Relaxed point defects in AcCuSe2 (P21/c)

Each is one defect in a periodic cell, named by the atoms that it adds and removes. Nearby atoms may have rearranged, and its site needn't be the most stable one. Unless it was free, the lattice is the bulk crystal's, which may come from another functional.

One interstitial H atom (Ac12Cu12HSe24, charge +1), relaxed in r2SCAN:
49
Lattice="-7.0276 -7.8131 0.002 0.9622 -7.8131 -7.3291 6.0653 -7.8131 7.3271" pbc="T T T"
Ac -3.999 -15.279 -5.817
Se 0.177 -8.722 -5.633
Ac -1.457 -11.296 -5.087
Cu 0.059 -14.376 -3.976
Cu 0.091 -6.546 -3.855
Se -3.7 -9.606 -3.662
Se -3.671 -17.411 -3.615
Se -2.376 -13.843 -3.634
Cu 0.937 -9.092 -3.307
Ac 2.465 -12.145 -2.157
Ac -4.509 -12.127 -2.086
Se -0.291 -18.548 -1.967
Se -0.338 -10.819 -1.978
Se -0.311 -3.029 -1.984
Se 0.844 -14.731 -1.647
Se 0.878 -6.911 -1.595
Ac -1.967 -8.232 -1.458
Ac -2.01 -16.018 -1.426
Cu -0.375 -12.985 -0.319
Cu -0.391 -5.144 -0.318
Se 2.871 -17.773 0.037
Se 4.344 -13.451 0.011
Se -4.176 -9.972 0.04
Se 2.814 -9.963 0.029
Se -2.793 -5.668 0.034
Se -2.781 -13.48 0.074
Cu 0.472 -17.943 0.251
Cu 0.4 -10.475 0.363
Cu 0.419 -2.671 0.372
H 6.256 -13.19 1.032
Ac 2.03 -15.184 1.492
Ac 1.975 -7.405 1.477
Se -0.823 -16.502 1.699
Se -0.843 -8.705 1.67
Se 0.331 -20.502 1.998
Se 0.412 -12.579 2.008
Se 0.38 -4.812 2.037
Ac -2.434 -11.292 2.237
Ac 4.545 -11.232 2.239
Cu -0.833 -14.313 3.289
Se 3.742 -13.848 3.674
Se 2.384 -9.567 3.705
Se 3.732 -6.075 3.698
Cu -0.022 -9.04 3.957
Cu 0.004 -16.758 4.064
Ac 1.535 -12.151 5.171
Cu -1.859 -13.048 5.522
Se -0.068 -14.78 5.626
Ac 4.123 -8.31 5.925

One interstitial H atom (Ac12Cu12HSe24, charge -1), loosely relaxed in r2SCAN:
49
Lattice="-7.0276 -7.8131 0.002 0.9622 -7.8131 -7.3291 6.0653 -7.8131 7.3271" pbc="T T T"
Ac -4.123 -15.174 -5.854
Se 0.074 -8.741 -5.696
Ac -1.563 -11.303 -5.161
Se -5.766 -12.835 -4.963
Cu 0.089 -14.224 -3.929
Cu -0.029 -6.652 -3.781
Se -3.75 -17.351 -3.676
Se -2.342 -13.862 -3.684
Se -3.733 -9.601 -3.659
Cu 0.853 -9.171 -3.423
Se -0.271 -18.333 -2.431
Ac -4.585 -12.174 -2.16
Ac 2.48 -12.101 -2.183
Se -0.383 -10.811 -2.043
Se -0.388 -2.975 -1.981
Se 0.835 -14.655 -1.651
Ac -1.984 -16.026 -1.512
Ac -2.016 -8.213 -1.479
Se 0.799 -6.907 -1.523
Cu -0.353 -12.93 -0.333
Cu -0.446 -5.184 -0.266
Cu -0.488 -20.724 -0.131
Se 2.707 -17.743 -0.017
Se -2.773 -13.456 -0.003
Se 4.117 -13.533 0.043
Se 2.856 -9.952 0.003
Se -4.261 -9.915 -0.026
Se -2.875 -5.618 -0.034
H -0.945 -19.138 0.193
Cu 0.324 -18.171 0.205
Cu 0.436 -10.428 0.253
Cu 0.373 -2.67 0.359
Ac 1.935 -15.179 1.516
Se -0.802 -8.662 1.473
Ac 2.029 -7.349 1.454
Se -0.904 -16.413 1.722
Se 0.35 -12.583 2.002
Se 0.354 -4.76 2.016
Ac -2.46 -11.225 2.145
Ac 4.626 -11.34 2.188
Cu -0.922 -14.406 3.36
Se 2.432 -9.512 3.62
Se 3.634 -13.858 3.701
Cu 0.047 -8.937 3.697
Se 3.698 -5.96 3.675
Cu -0.084 -17.108 3.876
Ac 1.432 -12.045 5.081
Se -0.237 -14.514 5.782
Ac 4.06 -8.187 5.854

One interstitial H atom (Ac12Cu12HSe24, atomic moments summing to 0.8 μB), relaxed in r2SCAN:
49
Lattice="-7.0276 -7.8131 0.002 0.9622 -7.8131 -7.3291 6.0653 -7.8131 7.3271" pbc="T T T"
Ac -4.1 -15.197 -5.862
Se 0.085 -8.727 -5.68
Ac -1.554 -11.292 -5.154
Se -5.74 -12.764 -5.081
Cu 0.073 -14.223 -3.933
Cu 0.014 -6.617 -3.876
Se -3.731 -17.361 -3.672
Se -2.358 -13.852 -3.684
Se -3.727 -9.576 -3.662
Cu 0.874 -9.158 -3.401
Se -0.271 -18.4 -2.312
Ac -4.572 -12.144 -2.161
Ac 2.464 -12.109 -2.192
Se -0.382 -10.818 -2.035
Se -0.39 -2.976 -1.987
Se 0.823 -14.669 -1.653
Se 0.804 -6.885 -1.581
Ac -2.013 -16.005 -1.507
Ac -2.003 -8.225 -1.465
Cu -0.379 -12.928 -0.326
Cu -0.44 -5.18 -0.271
Cu -0.517 -20.687 -0.165
Se 2.714 -17.753 -0.014
Se -2.796 -13.458 -0.003
Se 4.124 -13.502 0.029
Se -4.249 -9.927 -0.016
Se 2.843 -9.943 -0.001
Se -2.861 -5.631 -0.02
Cu 0.314 -18.162 0.149
H -0.942 -19.136 0.2
Cu 0.426 -10.413 0.253
Cu 0.381 -2.659 0.356
Ac 1.952 -15.181 1.504
Se -0.812 -8.696 1.547
Ac 2.005 -7.35 1.453
Se -0.882 -16.453 1.699
Se 0.346 -12.604 2.015
Se 0.352 -4.761 2.014
Ac -2.479 -11.26 2.152
Ac 4.574 -11.311 2.206
Cu -0.921 -14.38 3.358
Se 2.404 -9.521 3.632
Se 3.67 -13.868 3.685
Se 3.698 -5.995 3.673
Cu 0.017 -8.937 3.807
Cu -0.076 -17.103 3.877
Ac 1.485 -12.085 5.087
Se -0.244 -14.53 5.78
Ac 4.053 -8.196 5.859
